Relaxed structures from a DFT study of an O vacancy holding one H in amorphous In-Ga oxide (In:Ga = 1:5)

They can include metastable forms and reference structures, such as a clean host or a free molecule. Learned potentials proposed many of the starting structures, and made any amorphous part.

A periodic cell (Ga60HIn12O107, charge -1), relaxed in HSE06:
180
Lattice="12.9771 0 0 0 12.9771 0 0 0 12.9771" pbc="T T T"
Ga 7.91 2 0.065
O 6.444 3.171 0.113
O 4.155 4.364 0.147
Ga 11.447 7.256 0.097
Ga 2.621 8.205 0.095
Ga 8.377 9.352 0.107
O 11.247 5.325 0.155
O 12.438 10.123 0.195
O 11.957 2.471 0.324
Ga 12.843 4.166 0.462
In 10.856 11.398 0.522
Ga 4.952 5.939 0.629
O 1.536 3.15 0.713
O 8.392 5.694 0.722
O 2.2 12.679 0.725
O 9.43 2.756 0.935
Ga 2.454 4.87 0.925
O 3.248 6.66 0.877
O 10.007 8.077 0.891
O 5.052 12.179 0.972
Ga 9.803 4.564 1.087
O 3.993 1.693 1.197
O 7.521 8.132 1.324
In 7.322 12.044 1.26
O 12.72 7.673 1.385
O 2.042 9.361 1.45
O 8.968 10.606 1.545
Ga 5.591 2.481 1.596
Ga 10.93 1.744 1.7
O 4.813 9.465 1.732
O 7.001 1.202 1.813
Ga 0.114 9.548 1.889
Ga 2.498 2.395 2.042
Ga 8.995 7.006 2.003
O 10.81 12.911 1.999
O 0.016 4.858 2.224
O 5.624 6.365 2.268
Ga 6.018 8.219 2.281
O 0.342 11.503 2.462
Ga 1.854 12.441 2.487
O 3.051 4.1 2.615
Ga 3.28 9.674 2.734
O 9.817 5.365 2.788
Ga 0.143 6.661 2.846
Ga 4.909 12.28 2.827
O 11.261 10.224 2.915
O 6.169 3.532 2.973
Ga 9.505 9.796 3.172
O 3.273 11.472 3.223
O 6.551 11.491 3.156
O 1.841 1.166 3.305
O 11.663 2.28 3.284
O 1.924 6.487 3.407
Ga 11.777 11.962 3.447
O 9.127 8.008 3.585
O 0.53 8.712 3.618
Ga 5.882 5.171 3.686
O 4.985 0.835 3.787
In 7.105 1.827 3.921
O 9.008 2.546 3.873
In 12.447 4.05 4.082
O 6.369 8.446 4.053
Ga 2.649 4.96 4.258
O 3.558 8.739 4.3
O 12.274 6.127 4.441
O 7.425 5.832 4.52
Ga 10.448 1.783 4.748
In 9.195 4.618 4.688
O 8.842 10.549 4.726
O 1.399 3.607 4.811
O 4.456 5.193 4.808
Ga 2.01 7.742 4.787
O 10.876 12.958 4.76
Ga 7.833 7.612 4.853
Ga 7.22 11.41 4.915
Ga 1.554 1.777 5.097
Ga 12.794 9.569 5.11
O 12.814 11.389 5.085
O 7.495 0.242 5.236
Ga 5.119 8.966 5.298
O 10.95 3.512 5.506
Ga 4.75 1.092 5.577
O 5.877 2.527 5.604
O 11.302 8.662 5.72
O 5.681 10.653 5.724
O 2.354 6.183 5.878
Ga 11.608 6.862 5.99
O 0.094 1.224 6.051
O 2.998 1.361 6.133
O 1.3 8.876 6.051
O 8.398 3.654 6.332
Ga 11.834 12.462 6.305
O 10.059 5.975 6.418
O 8.054 8.481 6.408
O 5.327 7.754 6.647
O 9.916 1.364 6.702
In 9.608 9.772 6.696
In 4.377 5.934 6.777
Ga 8.27 0.557 6.903
H 3.517 10.136 6.858
Ga 6.789 3.2 7.022
O 4.93 12.943 7
Ga 10.069 3.163 7.245
O 11.118 10.96 7.231
O 8.23 11.75 7.268
O 12.803 6.512 7.365
Ga 4.685 11.194 7.446
Ga 1.617 6.088 7.683
Ga 2.229 9.38 7.714
O 5.762 4.56 7.761
Ga 0.055 1.631 7.889
Ga 3.332 0.797 8.001
O 3.071 4.818 8.003
O 7.317 1.704 8.055
O 2.602 7.59 8.121
In 6.842 8.343 8.148
O 12.299 12.922 8.126
O 11.842 3.017 8.159
Ga 9.738 6.108 8.286
In 12.893 10.386 8.28
O 8.012 6.612 8.461
O 5.887 10.297 8.511
O 1.76 1.745 8.606
O 10.589 7.897 8.636
O 4.55 1.974 8.744
O 9.271 4.043 8.698
Ga 7.47 11.172 8.817
O 3.359 12.066 8.76
O 8.503 9.661 8.944
Ga 4.061 3.713 9.087
Ga 12.257 7.08 9.156
In 6.72 5.429 9.471
O 11.173 5.606 9.518
O 5.688 7.271 9.542
O 0.273 8.608 9.536
O 0.997 6.1 9.597
O 2.989 9.49 9.574
Ga 11.863 3.942 9.771
In 6.316 1.373 9.907
Ga 11.777 12.556 9.905
Ga 2.044 7.854 10.016
O 11.726 10.708 10.101
O 7.394 12.447 10.12
O 5.542 3.917 10.284
Ga 2.912 11.139 10.338
O 12.785 1.13 10.383
In 9.939 9.02 10.352
Ga 1.572 2.14 10.461
Ga 9.005 3.539 10.457
O 10.27 0.345 10.638
O 2.971 3.555 10.659
O 0.455 3.657 10.667
Ga 1.811 5.075 10.933
O 8.188 5.138 10.949
O 3.194 6.561 10.878
O 10.703 3.118 10.976
O 7.943 2.185 11.082
Ga 4.769 7.492 11.061
O 1.19 11.184 11.104
Ga 8.828 12.383 11.283
O 11.547 8.12 11.444
Ga 12.946 9.562 11.386
O 2.252 0.809 11.513
O 5.014 1.392 11.604
O 8.401 8.143 11.606
Ga 11.515 1.565 11.695
O 4.053 11.58 11.724
O 1.399 8.378 11.773
Ga 4.921 3.235 11.885
O 9.499 10.699 11.876
O 5.957 6.54 12.211
Ga 7.851 6.486 12.158
O 4.234 8.835 12.214
Ga 0.981 12.613 12.28
O 12.133 12.849 12.507
O 1.129 5.388 12.644
Ga 3.822 0.298 12.67
O 6.851 10.494 12.824
O 8.475 0.197 12.896
Ga 5.012 10.445 12.905

A periodic cell (Ga60HIn12O107, charge +1), relaxed in r2SCAN:
180
Lattice="12.9771 0 0 0 12.9771 0 0 0 12.9771" pbc="T T T"
Ga 7.929 1.986 0.053
O 6.482 3.208 0.063
O 11.291 5.294 0.124
Ga 11.495 7.221 0.1
Ga 2.649 8.186 0.095
Ga 8.358 9.335 0.079
O 12.33 9.995 0.147
O 4.188 4.335 0.157
O 11.984 2.395 0.278
Ga 12.866 4.086 0.391
In 10.82 11.387 0.471
O 1.577 3.134 0.643
Ga 5.003 5.913 0.615
O 8.423 5.658 0.712
O 2.183 12.705 0.724
O 10.037 8.045 0.847
O 9.455 2.725 0.925
Ga 2.49 4.861 0.94
O 3.304 6.651 0.86
O 5.016 12.158 0.903
Ga 9.848 4.528 1.069
O 4.016 1.654 1.2
In 7.337 12.056 1.179
O 7.551 8.114 1.307
Ga 5.585 2.542 1.529
O 12.68 7.672 1.526
O 1.982 9.289 1.481
O 8.996 10.573 1.504
O 6.976 1.205 1.739
Ga 10.953 1.694 1.67
O 4.78 9.436 1.705
Ga 0.058 9.554 1.867
Ga 2.484 2.332 1.991
Ga 9.028 6.972 1.979
O 10.801 12.857 2.005
O 12.905 4.69 2.214
Ga 6.024 8.209 2.23
O 5.645 6.35 2.262
O 0.318 11.449 2.388
Ga 1.823 12.403 2.479
O 3.077 4.015 2.596
Ga 3.253 9.655 2.726
O 9.866 5.333 2.775
Ga 0.084 6.442 2.79
Ga 4.878 12.262 2.756
O 6.134 3.528 2.971
O 11.334 10.125 2.959
O 6.537 11.469 3.031
Ga 9.549 9.734 3.099
O 3.252 11.446 3.207
O 1.797 1.136 3.276
O 11.639 2.204 3.291
O 1.907 6.335 3.251
Ga 11.763 11.932 3.438
O 9.204 7.96 3.577
Ga 5.862 5.173 3.696
O 4.969 0.741 3.826
In 7.022 1.8 3.896
O 8.951 2.487 3.862
O 6.438 8.43 3.991
O 0.806 8.792 3.961
In 12.407 3.972 4.135
Ga 2.655 4.863 4.22
O 3.569 8.684 4.288
O 7.424 5.81 4.517
O 12.308 6.101 4.464
In 9.162 4.557 4.638
Ga 2.068 7.606 4.577
O 8.832 10.573 4.598
Ga 10.399 1.712 4.72
O 1.395 3.591 4.83
O 4.413 5.224 4.81
Ga 7.883 7.581 4.831
Ga 7.202 11.417 4.752
O 10.824 12.888 4.774
O 12.899 11.523 5.024
Ga 1.526 1.748 5.059
O 7.425 0.213 5.222
Ga 5.169 8.878 5.221
Ga 0.037 9.736 5.31
O 10.885 3.468 5.504
O 5.675 10.623 5.54
Ga 4.735 0.941 5.632
O 5.79 2.439 5.628
O 2.278 6.288 5.838
O 0.023 1.301 6.019
Ga 11.676 6.886 6.021
O 11.525 8.762 5.962
O 2.958 1.313 6.098
O 8.347 3.645 6.322
Ga 11.915 12.513 6.295
O 10.105 6.007 6.418
O 8.104 8.486 6.37
O 5.421 7.716 6.596
In 9.434 10.021 6.596
O 9.899 1.318 6.713
In 4.333 5.988 6.802
Ga 8.237 0.543 6.876
O 1.031 9.701 6.916
Ga 6.727 3.18 6.993
Ga 4.659 10.913 7.138
O 4.707 12.768 7.123
Ga 10.016 3.119 7.232
O 11.026 11.092 7.211
O 8.159 11.736 7.24
O 12.813 6.598 7.451
Ga 2.764 9.438 7.644
O 5.729 4.57 7.73
Ga 1.589 6.155 7.706
Ga 0.037 1.679 7.875
Ga 3.221 0.87 7.953
O 7.274 1.68 8.024
O 3.006 4.836 7.964
O 2.733 7.593 8.093
In 6.906 8.331 8.134
In 12.213 9.592 8.083
O 12.571 12.846 8.091
O 11.782 3.008 8.174
Ga 9.781 6 8.257
O 5.876 10.253 8.409
O 1.728 1.95 8.569
O 8.133 6.663 8.553
O 4.495 1.963 8.704
O 9.237 4.034 8.68
O 10.787 8.044 8.718
H 1.579 12.327 8.72
Ga 7.398 11.166 8.813
O 8.509 9.692 8.913
O 2.543 12.285 8.858
Ga 4.032 3.727 9.044
In 6.762 5.409 9.422
O 11.143 5.587 9.539
Ga 12.268 7.064 9.542
O 5.697 7.246 9.491
O 0.386 8.662 9.542
O 2.972 9.585 9.551
O 1.012 6.153 9.671
Ga 11.846 3.914 9.794
Ga 11.856 12.44 9.786
In 6.289 1.373 9.883
Ga 2.116 7.898 9.996
O 11.687 10.596 10.043
O 7.355 12.439 10.111
O 5.558 3.879 10.22
O 12.81 1.085 10.36
Ga 8.986 3.494 10.447
In 9.902 9.053 10.383
Ga 2.788 11.145 10.437
O 10.321 0.262 10.494
Ga 1.553 2.182 10.462
O 2.975 3.591 10.653
O 0.424 3.691 10.744
O 8.183 5.084 10.947
O 3.234 6.579 10.868
O 10.68 3.068 10.97
Ga 1.844 5.111 10.982
Ga 4.831 7.48 11.05
O 7.958 2.112 11.059
O 1.097 11.217 11.176
Ga 8.849 12.396 11.201
Ga 12.97 9.581 11.345
O 11.642 7.927 11.357
O 2.243 0.85 11.517
O 5.008 1.403 11.588
Ga 11.484 1.49 11.632
O 8.396 8.12 11.583
O 4.053 11.62 11.647
Ga 4.939 3.252 11.841
O 1.443 8.413 11.763
O 9.468 10.679 11.83
Ga 7.891 6.446 12.141
O 5.996 6.525 12.195
O 4.243 8.849 12.165
Ga 0.94 12.705 12.302
O 12.085 12.822 12.501
Ga 3.817 0.324 12.657
O 1.144 5.427 12.696
O 6.843 10.479 12.787
O 8.576 0.182 12.859
Ga 5.003 10.451 12.858

A periodic cell (Ga60HIn12O107, charge +1), relaxed in HSE06:
180
Lattice="12.9771 0 0 0 12.9771 0 0 0 12.9771" pbc="T T T"
Ga 7.935 1.98 0.056
O 6.487 3.186 0.08
O 4.196 4.337 0.132
O 11.287 5.304 0.148
Ga 11.489 7.231 0.11
Ga 2.647 8.187 0.103
Ga 8.36 9.331 0.092
O 12.326 10.009 0.148
O 11.969 2.42 0.27
Ga 12.859 4.1 0.414
In 10.826 11.396 0.464
Ga 4.991 5.916 0.611
O 1.562 3.129 0.655
O 8.431 5.665 0.695
O 2.174 12.73 0.719
O 9.455 2.724 0.924
Ga 2.496 4.839 0.907
O 3.291 6.638 0.85
O 10.034 8.047 0.865
O 5.02 12.157 0.905
Ga 9.84 4.528 1.072
O 4.022 1.657 1.187
In 7.337 12.046 1.18
O 7.55 8.115 1.321
Ga 5.597 2.513 1.544
O 12.671 7.679 1.542
O 1.98 9.272 1.503
O 9.002 10.576 1.5
Ga 10.964 1.69 1.659
O 4.778 9.425 1.714
O 6.983 1.189 1.755
Ga 0.053 9.56 1.858
Ga 2.489 2.326 1.98
Ga 9.021 6.969 1.979
O 10.815 12.856 1.998
O 12.905 4.709 2.226
Ga 6.022 8.203 2.239
O 5.641 6.343 2.255
O 0.329 11.441 2.402
Ga 1.828 12.403 2.467
O 3.078 4.012 2.571
Ga 3.257 9.652 2.735
O 9.83 5.327 2.776
Ga 0.09 6.458 2.811
Ga 4.883 12.257 2.753
O 11.333 10.127 2.949
O 6.132 3.508 2.979
O 6.54 11.466 3.027
Ga 9.554 9.727 3.091
O 3.256 11.446 3.188
O 1.811 1.134 3.269
O 11.623 2.227 3.277
O 1.909 6.336 3.273
Ga 11.767 11.922 3.436
O 9.191 7.962 3.574
Ga 5.872 5.162 3.68
O 4.978 0.729 3.828
In 7.026 1.78 3.902
O 8.937 2.485 3.88
O 6.423 8.405 4.003
O 0.807 8.767 4.009
In 12.41 3.975 4.133
Ga 2.66 4.853 4.191
O 3.57 8.691 4.3
O 7.425 5.804 4.513
O 12.302 6.093 4.473
In 9.155 4.546 4.636
Ga 2.085 7.6 4.597
O 8.83 10.56 4.595
Ga 10.399 1.715 4.706
Ga 7.201 11.402 4.745
O 1.399 3.59 4.803
O 4.416 5.198 4.788
Ga 7.881 7.576 4.831
O 10.842 12.901 4.761
Ga 1.542 1.752 5.047
O 12.882 11.505 5.025
O 7.426 0.192 5.223
Ga 5.166 8.863 5.239
Ga 0.034 9.726 5.338
O 10.886 3.464 5.488
O 5.681 10.607 5.542
Ga 4.737 0.944 5.628
O 5.816 2.421 5.63
O 2.312 6.293 5.857
O 0.046 1.296 6.002
Ga 11.679 6.883 6.034
O 11.521 8.753 5.969
O 2.971 1.337 6.096
O 8.359 3.656 6.331
Ga 11.909 12.504 6.286
O 10.116 5.994 6.424
O 8.102 8.486 6.368
O 5.412 7.693 6.607
In 9.44 10.01 6.582
O 9.886 1.315 6.694
In 4.357 5.943 6.767
Ga 8.237 0.527 6.874
O 1.015 9.74 6.949
Ga 6.743 3.172 6.994
Ga 4.665 10.913 7.137
O 4.693 12.766 7.107
Ga 10.024 3.104 7.216
O 11.023 11.08 7.195
O 8.182 11.726 7.252
O 12.828 6.604 7.452
O 5.751 4.563 7.723
Ga 1.61 6.176 7.712
Ga 2.749 9.455 7.666
Ga 0.041 1.687 7.843
Ga 3.228 0.874 7.948
O 7.273 1.666 8.021
O 3.034 4.857 7.972
O 2.709 7.624 8.116
In 6.912 8.326 8.133
In 12.21 9.619 8.109
O 12.527 12.874 8.077
O 11.783 3.005 8.156
Ga 9.751 5.942 8.244
O 5.888 10.25 8.394
O 8.12 6.641 8.529
O 1.722 1.934 8.558
O 4.498 1.963 8.711
O 9.256 4.013 8.677
O 10.805 8.09 8.733
H 1.592 12.34 8.729
Ga 7.409 11.151 8.813
O 8.499 9.673 8.935
O 2.55 12.298 8.868
Ga 4.021 3.722 9.056
In 6.736 5.425 9.418
O 11.137 5.597 9.511
Ga 12.264 7.075 9.513
O 5.726 7.27 9.521
O 0.379 8.675 9.563
O 2.967 9.602 9.567
O 1.006 6.166 9.668
Ga 11.831 3.92 9.771
Ga 11.841 12.462 9.775
In 6.295 1.357 9.879
Ga 2.106 7.913 10.006
O 11.699 10.627 10.045
O 7.365 12.434 10.102
O 5.537 3.907 10.224
O 12.813 1.069 10.372
Ga 1.547 2.186 10.445
Ga 8.978 3.499 10.445
In 9.906 9.054 10.393
Ga 2.785 11.157 10.45
O 10.318 0.27 10.513
O 2.947 3.598 10.632
O 0.413 3.688 10.699
O 8.166 5.092 10.925
O 3.226 6.597 10.868
O 10.675 3.072 10.952
Ga 1.825 5.11 10.962
O 7.94 2.129 11.057
Ga 4.822 7.488 11.057
O 1.103 11.221 11.197
Ga 8.849 12.392 11.204
O 11.635 7.939 11.371
Ga 12.971 9.585 11.35
O 2.241 0.862 11.511
O 5.013 1.407 11.573
Ga 11.489 1.503 11.628
O 8.416 8.121 11.601
O 4.054 11.626 11.656
Ga 4.978 3.248 11.846
O 1.443 8.423 11.777
O 9.476 10.688 11.833
Ga 7.884 6.448 12.131
O 5.991 6.54 12.205
O 4.24 8.855 12.18
Ga 0.934 12.724 12.29
O 12.086 12.85 12.526
Ga 3.814 0.33 12.646
O 1.142 5.403 12.681
O 6.844 10.475 12.801
O 8.546 0.179 12.853
Ga 5.005 10.455 12.863

A periodic cell (Ga60HIn12O107, charge +1), relaxed in r2SCAN:
180
Lattice="12.9771 0 0 0 12.9771 0 0 0 12.9771" pbc="T T T"
Ga 7.933 1.967 0.038
O 6.494 3.193 0.064
O 4.198 4.352 0.101
O 11.272 5.316 0.134
Ga 11.475 7.246 0.095
Ga 2.632 8.189 0.128
Ga 8.342 9.334 0.105
O 12.325 10.018 0.147
O 11.962 2.425 0.274
Ga 12.847 4.111 0.387
In 10.809 11.409 0.457
O 1.55 3.121 0.578
Ga 4.992 5.928 0.588
O 8.405 5.678 0.705
O 2.161 12.779 0.751
O 9.444 2.733 0.91
Ga 2.493 4.833 0.859
O 3.288 6.636 0.862
O 10.009 8.063 0.855
O 5.026 12.159 0.957
O 4.015 1.673 1.137
Ga 9.825 4.538 1.064
In 7.326 12.043 1.215
O 7.534 8.159 1.391
Ga 5.594 2.498 1.523
O 12.648 7.685 1.538
O 1.955 9.28 1.522
O 8.992 10.585 1.517
O 6.995 1.189 1.736
Ga 10.946 1.702 1.661
O 4.755 9.435 1.769
Ga 2.452 2.293 1.917
Ga 0.028 9.564 1.864
Ga 9.004 6.984 1.986
O 10.792 12.866 1.998
O 12.925 4.706 2.212
O 5.666 6.346 2.226
Ga 5.992 8.214 2.299
O 0.317 11.442 2.408
O 3.056 3.987 2.508
Ga 1.818 12.407 2.493
O 9.841 5.354 2.767
Ga 0.071 6.462 2.804
Ga 3.218 9.663 2.768
Ga 4.887 12.248 2.808
O 6.179 3.511 2.923
O 11.318 10.124 2.963
Ga 9.531 9.738 3.112
O 6.539 11.445 3.094
O 3.241 11.457 3.237
O 1.809 1.145 3.268
O 11.664 2.207 3.267
O 1.895 6.358 3.273
Ga 11.751 11.935 3.435
Ga 5.925 5.154 3.616
O 9.161 7.96 3.603
O 4.99 0.785 3.799
O 8.986 2.521 3.827
In 7.067 1.805 3.875
O 0.75 8.742 4.032
In 12.451 3.955 4.13
Ga 2.638 4.837 4.098
O 6.285 8.283 4.117
O 3.504 8.717 4.349
O 12.296 6.085 4.473
In 9.21 4.572 4.646
O 7.417 5.776 4.556
Ga 2.043 7.592 4.639
O 8.798 10.514 4.631
Ga 10.419 1.726 4.684
O 4.414 5.164 4.655
O 10.787 12.899 4.74
O 1.439 3.585 4.812
Ga 7.852 7.562 4.846
Ga 7.194 11.418 4.84
O 12.839 11.529 5.038
Ga 1.571 1.734 5.063
O 7.492 0.236 5.189
Ga 5.072 8.964 5.301
Ga 12.932 9.742 5.325
O 10.929 3.457 5.491
Ga 4.769 1.007 5.611
O 5.835 2.507 5.594
O 5.659 10.641 5.629
O 2.348 6.254 5.862
O 11.422 8.764 5.92
O 0.047 1.316 5.991
Ga 11.666 6.905 6.02
O 2.992 1.299 6.117
O 8.438 3.603 6.311
Ga 11.829 12.54 6.296
O 10.093 6.013 6.411
O 7.967 8.464 6.405
In 4.392 5.643 6.636
In 9.446 9.915 6.591
O 9.951 1.278 6.709
O 5.093 7.716 6.758
Ga 8.279 0.516 6.856
O 0.95 9.743 6.936
Ga 6.818 3.15 6.98
O 4.916 12.859 7.057
Ga 10.086 3.072 7.225
O 10.964 11.096 7.197
O 8.13 11.697 7.169
Ga 4.581 11.059 7.295
O 12.857 6.669 7.418
H 4.34 7.891 7.404
O 5.897 4.609 7.655
Ga 1.656 6.225 7.699
Ga 2.662 9.593 7.703
Ga 0.086 1.669 7.846
Ga 3.273 0.803 7.995
O 7.338 1.663 8.017
O 3.049 4.833 7.992
O 2.758 7.694 8.082
O 12.428 12.917 8.067
O 11.826 3.017 8.152
Ga 9.742 5.902 8.24
In 12.206 9.719 8.155
In 6.975 8.374 8.273
O 5.867 10.251 8.445
O 1.762 1.899 8.588
O 8.154 6.667 8.608
O 4.534 1.999 8.665
O 9.27 4.004 8.668
O 10.812 8.146 8.701
Ga 7.396 11.19 8.772
O 3.088 12.146 8.773
O 8.532 9.728 8.935
Ga 3.947 3.678 9.117
In 6.721 5.434 9.435
Ga 12.28 7.101 9.433
O 11.157 5.617 9.477
O 5.689 7.29 9.504
O 1.031 6.182 9.62
O 0.389 8.693 9.56
O 2.949 9.612 9.606
In 6.278 1.336 9.839
Ga 11.836 3.93 9.769
Ga 11.862 12.496 9.789
Ga 2.119 7.947 10.023
O 11.699 10.66 10.079
O 7.371 12.441 10.085
O 5.5 3.937 10.208
O 12.807 1.11 10.379
Ga 8.973 3.477 10.437
In 9.928 9.061 10.415
Ga 2.827 11.276 10.366
O 10.316 0.289 10.524
Ga 1.525 2.166 10.471
O 2.921 3.581 10.684
O 0.408 3.712 10.713
O 8.165 5.067 10.933
O 3.227 6.594 10.854
O 7.932 2.109 11.039
O 10.675 3.09 10.956
Ga 1.806 5.127 10.953
Ga 4.811 7.506 11.067
O 1.133 11.231 11.178
Ga 8.846 12.393 11.2
O 11.626 7.952 11.359
Ga 0.025 9.613 11.355
O 2.259 0.819 11.486
O 5.021 1.4 11.557
Ga 11.475 1.511 11.642
O 8.381 8.129 11.592
O 4.032 11.61 11.72
Ga 4.99 3.241 11.842
O 1.422 8.395 11.8
O 9.458 10.682 11.839
Ga 7.891 6.441 12.118
O 5.999 6.536 12.174
O 4.241 8.837 12.226
Ga 0.945 12.7 12.301
O 12.092 12.848 12.52
Ga 3.825 0.32 12.647
O 1.123 5.439 12.671
O 6.827 10.471 12.817
O 8.557 0.167 12.858
Ga 4.985 10.458 12.896

A periodic cell (Ga60HIn12O107, charge +1), relaxed in HSE06:
180
Lattice="12.9771 0 0 0 12.9771 0 0 0 12.9771" pbc="T T T"
Ga 7.937 1.962 0.048
O 6.497 3.173 0.085
O 4.205 4.351 0.077
Ga 11.454 7.281 0.13
Ga 2.631 8.195 0.138
Ga 8.346 9.326 0.127
O 11.267 5.346 0.16
O 12.347 10.072 0.186
O 11.947 2.462 0.269
Ga 12.843 4.136 0.399
In 10.814 11.427 0.449
O 1.538 3.122 0.589
Ga 4.982 5.927 0.585
O 8.41 5.681 0.689
Ga 2.499 4.815 0.822
O 3.279 6.624 0.843
O 2.157 12.789 0.754
O 9.445 2.733 0.911
O 9.994 8.078 0.914
O 5.029 12.154 0.955
O 4.016 1.67 1.136
Ga 9.821 4.542 1.063
In 7.327 12.03 1.214
O 7.522 8.15 1.402
Ga 5.6 2.47 1.538
O 1.956 9.264 1.549
O 8.997 10.588 1.518
Ga 10.957 1.701 1.649
O 12.641 7.704 1.562
O 6.995 1.17 1.754
O 4.753 9.421 1.775
Ga 2.456 2.297 1.913
Ga 0.029 9.581 1.882
Ga 8.982 6.972 1.997
O 10.815 12.869 1.988
O 12.927 4.723 2.215
O 5.657 6.333 2.223
Ga 5.985 8.201 2.309
O 0.338 11.444 2.444
O 3.058 3.994 2.485
Ga 1.83 12.415 2.495
O 9.801 5.34 2.769
Ga 0.081 6.473 2.812
Ga 3.226 9.666 2.776
Ga 4.896 12.244 2.802
O 6.171 3.484 2.937
O 11.324 10.13 2.963
Ga 9.545 9.717 3.098
O 6.544 11.442 3.087
O 3.252 11.459 3.225
O 1.824 1.152 3.268
O 11.643 2.232 3.252
O 1.899 6.362 3.286
Ga 11.76 11.928 3.439
Ga 5.929 5.137 3.604
O 9.144 7.952 3.608
O 4.998 0.765 3.814
In 7.061 1.775 3.886
O 8.961 2.51 3.853
In 12.45 3.958 4.12
Ga 2.644 4.833 4.077
O 6.278 8.257 4.125
O 0.752 8.726 4.092
O 3.506 8.726 4.357
O 12.286 6.072 4.46
In 9.196 4.553 4.641
O 4.42 5.131 4.645
O 7.414 5.766 4.552
O 8.808 10.496 4.621
Ga 10.415 1.729 4.673
Ga 2.059 7.588 4.652
O 10.811 12.915 4.729
O 1.437 3.586 4.785
Ga 7.207 11.394 4.822
Ga 7.848 7.552 4.856
O 12.829 11.514 5.048
Ga 1.584 1.742 5.063
O 7.49 0.204 5.198
Ga 5.072 8.939 5.31
Ga 12.921 9.735 5.366
O 10.928 3.454 5.474
Ga 4.768 0.999 5.621
O 5.859 2.478 5.606
O 5.68 10.613 5.62
O 2.381 6.247 5.86
O 11.392 8.75 5.87
O 0.069 1.31 5.992
Ga 11.65 6.91 5.987
O 3.001 1.316 6.122
O 8.45 3.626 6.33
Ga 11.834 12.54 6.289
O 10.097 6.004 6.403
O 7.978 8.46 6.412
In 4.425 5.607 6.613
In 9.484 9.884 6.562
O 9.935 1.276 6.689
O 5.068 7.689 6.756
Ga 8.281 0.49 6.859
Ga 6.838 3.134 6.984
O 0.932 9.782 6.979
O 4.886 12.838 7.057
Ga 10.095 3.055 7.212
O 10.978 11.081 7.169
O 8.172 11.678 7.194
Ga 4.616 11.031 7.267
O 12.89 6.682 7.357
H 4.304 7.864 7.388
O 5.919 4.595 7.649
Ga 1.706 6.229 7.681
Ga 2.657 9.621 7.722
Ga 0.084 1.674 7.839
Ga 3.265 0.787 8
O 7.336 1.642 8.016
O 3.09 4.834 7.978
O 11.823 3.021 8.138
O 2.757 7.723 8.07
O 12.382 12.943 8.066
Ga 9.703 5.842 8.209
In 12.229 9.813 8.227
In 6.999 8.374 8.286
O 5.894 10.245 8.43
O 1.754 1.896 8.583
O 8.139 6.639 8.58
O 4.532 1.978 8.681
O 9.289 3.977 8.672
O 10.848 8.225 8.688
Ga 7.423 11.173 8.783
O 3.016 12.15 8.784
O 8.526 9.704 8.989
Ga 3.94 3.658 9.12
Ga 12.312 7.095 9.226
In 6.693 5.442 9.431
O 11.162 5.647 9.414
O 5.717 7.308 9.529
O 1.042 6.17 9.559
O 0.374 8.671 9.576
O 2.935 9.62 9.616
Ga 11.818 3.951 9.745
In 6.282 1.318 9.841
Ga 11.842 12.541 9.798
Ga 2.105 7.96 10.026
O 11.719 10.715 10.1
O 7.382 12.438 10.082
O 5.484 3.947 10.207
O 12.794 1.131 10.373
Ga 8.96 3.483 10.442
In 9.946 9.054 10.436
Ga 2.811 11.281 10.377
O 10.305 0.32 10.549
Ga 1.515 2.172 10.46
O 2.891 3.589 10.658
O 0.392 3.721 10.672
O 3.214 6.61 10.831
O 10.669 3.122 10.95
Ga 1.782 5.128 10.917
O 8.143 5.077 10.913
O 7.913 2.125 11.044
Ga 4.797 7.511 11.069
O 1.14 11.212 11.22
Ga 8.847 12.396 11.209
O 11.596 8.062 11.442
Ga 0.009 9.591 11.398
O 2.238 0.83 11.494
O 5.019 1.405 11.549
Ga 11.48 1.547 11.641
O 8.407 8.125 11.621
O 4.032 11.619 11.719
Ga 5.026 3.238 11.845
O 1.421 8.391 11.813
O 9.471 10.701 11.845
Ga 7.878 6.444 12.112
O 5.987 6.546 12.18
O 4.236 8.843 12.232
Ga 0.941 12.695 12.309
O 12.093 12.885 12.525
Ga 3.815 0.326 12.638
O 1.126 5.42 12.646
O 6.83 10.463 12.828
O 8.529 0.167 12.859
Ga 4.988 10.463 12.889
